Relaxed crystal structures

Li5VF8 (Cmmm), relaxed in r2SCAN+U:
{"group": "Cmmm", "cell": {"a": 5.657, "b": 8.389, "c": 5.821}, "sites": [["Li", "2a", 0, 0, 0], ["Li", "8m", 0.25, 0.25, 0.2287], ["V", "2d", 0, 0, 0.5], ["F", "4i", 0, 0.2302, 0], ["F", "4j", 0, 0.2359, 0.5], ["F", "8o", 0.229, 0, 0.2594]]}

V2F5 (P-1), relaxed in r2SCAN+U:
{"group": "P-1", "cell": {"a": 6.864, "b": 4.875, "c": 5.589, "alpha": 90.43, "beta": 103.08, "gamma": 68.96}, "sites": [["V", "2i", 0.2841, 0.1119, 0.2849], ["V", "2i", 0.2855, 0.601, 0.7848], ["F", "2i", 0.0086, 0.092, 0.2591], ["F", "2i", 0.2052, 0.4646, 0.4518], ["F", "2i", 0.2179, 0.3049, 0.9638], ["F", "2i", 0.5906, 0.1236, 0.3767], ["F", "2i", 0.4008, 0.7246, 0.1323]]}

V2F5 (P21/c), relaxed in r2SCAN+U:
{"group": "P2_1/n", "cell": {"a": 12.814, "b": 4.879, "c": 5.582, "beta": 103.64}, "sites": [["V", "4e", 0.1427, 0.2591, 0.2868], ["V", "4e", 0.142, 0.7482, 0.7849], ["F", "4e", 0.0051, 0.0953, 0.2567], ["F", "4e", 0.1024, 0.5703, 0.4529], ["F", "4e", 0.1093, 0.4181, 0.9661], ["F", "4e", 0.2963, 0.4284, 0.3667], ["F", "4e", 0.2008, 0.0856, 0.6214]]}

LiV2F6 (P-31c), relaxed in r2SCAN+U:
{"group": "P-31c", "cell": {"a": 5.034, "c": 8.997}, "sites": [["V", "2b", 0, 0, 0], ["Li", "2c", "1/3", "2/3", 0.25], ["V", "2d", "2/3", "1/3", 0.25], ["F", "12i", 0.3428, 0.007, 0.1305]]}

CrVF4 (C2/m), relaxed in r2SCAN+U:
{"group": "C2/m", "cell": {"a": 6.913, "b": 6.613, "c": 3.352, "beta": 94.75}, "sites": [["Cr", "2a", 0, 0, 0], ["V", "2d", 0, 0.5, 0.5], ["F", "4i", 0.201, 0, 0.4556], ["F", "4g", 0, 0.3043, 0]]}

MnVF4 (Cmmm), relaxed in r2SCAN+U:
{"group": "Cmmm", "cell": {"a": 6.842, "b": 6.851, "c": 3.285}, "sites": [["Mn", "2a", 0, 0, 0], ["V", "2c", 0.5, 0, 0.5], ["F", "4g", 0.3085, 0, 0], ["F", "4j", 0, 0.1971, 0.5]]}

Mn3VF8 (P-31m), relaxed in r2SCAN+U:
{"group": "P-31m", "cell": {"a": 10.859, "c": 4.467}, "sites": [["Mn", "1a", 0, 0, 0], ["V", "3f", 0.5, 0, 0], ["Mn", "2d", "1/3", "2/3", 0.5], ["Mn", "6j", 0.1673, 0.8327, 0.5], ["F", "6k", 0.1665, 0, 0.2577], ["F", "6k", 0.6641, 0, 0.2553], ["F", "12l", 0.1646, 0.5006, 0.2551]]}

Mn3VF8 (Cmmm), relaxed in r2SCAN+U:
{"group": "Cmmm", "cell": {"a": 6.885, "b": 6.878, "c": 6.608}, "sites": [["V", "2a", 0, 0, 0], ["Mn", "2d", 0, 0, 0.5], ["Mn", "4l", 0, 0.5, 0.2482], ["F", "4g", 0.3028, 0, 0], ["F", "4h", 0.3056, 0, 0.5], ["F", "8n", 0, 0.1932, 0.2464]]}

Mn3VF8 (P2), relaxed in r2SCAN+U:
{"group": "P2", "cell": {"a": 4.872, "b": 5.842, "c": 5.406, "beta": 90.44}, "sites": [["V", "1a", 0, 0.165, 0], ["Mn", "1b", 0, 0.8452, 0.5], ["Mn", "1c", 0.5, 0.6719, 0], ["Mn", "1d", 0.5, 0.3429, 0.5], ["F", "2e", 0.2651, 0.401, 0.1697], ["F", "2e", 0.7254, 0.6214, 0.3318], ["F", "2e", 0.2248, 0.1232, 0.6738], ["F", "2e", 0.7685, 0.9053, 0.8295]]}
